Relaxed structures: Sc4CoRh5Sn4

In Sc4CoRh5Sn4, every Sc atom was replaced by Y, Zr or La. Each began in the structure of Sc4CoRh5Sn4, and the atoms and the lattice relaxed within its symmetry.

Sc4CoRh5Sn4 (Pm), relaxed in PBEsol:
{"group": "Pm", "cell": {"a": 7.619, "b": 4.444, "c": 7.701, "beta": 109.72}, "sites": [["Co", "1a", 0.6244, 0, 0.8751], ["Rh", "1a", 0.1494, 0, 0.3835], ["Rh", "1a", 0.3845, 0, 0.1278], ["Rh", "1b", 0.1475, 0.5, 0.8821], ["Rh", "1b", 0.3841, 0.5, 0.6284], ["Rh", "1b", 0.6238, 0.5, 0.3746], ["Sc", "1a", 0.5345, 0, 0.5159], ["Sc", "1a", 0.9925, 0, 0.9944], ["Sc", "1b", 0.5307, 0.5, 0.0066], ["Sc", "1b", 0.9956, 0.5, 0.5012], ["Sn", "1a", 0.2558, 0, 0.7519], ["Sn", "1a", 0.768, 0, 0.2486], ["Sn", "1b", 0.2447, 0.5, 0.2483], ["Sn", "1b", 0.7656, 0.5, 0.7622]]}

Y4CoRh5Sn4 (Pm), held on the lattice of Sc4CoRh5Sn4, relaxed in PBEsol:
{"group": "Pm", "cell": {"a": 7.619, "b": 4.444, "c": 7.701, "beta": 109.72}, "sites": [["Co", "1a", 0.6234, 0, 0.8752], ["Rh", "1a", 0.15, 0, 0.3834], ["Rh", "1a", 0.3832, 0, 0.1282], ["Rh", "1b", 0.149, 0.5, 0.883], ["Rh", "1b", 0.3813, 0.5, 0.6266], ["Rh", "1b", 0.6213, 0.5, 0.3729], ["Sn", "1a", 0.2571, 0, 0.7527], ["Sn", "1a", 0.7668, 0, 0.2497], ["Sn", "1b", 0.2461, 0.5, 0.2485], ["Sn", "1b", 0.7655, 0.5, 0.7607], ["Y", "1a", 0.5377, 0, 0.5179], ["Y", "1a", 0.9906, 0, 0.9944], ["Y", "1b", 0.535, 0.5, 0.0069], ["Y", "1b", 0.9942, 0.5, 0.5003]]}
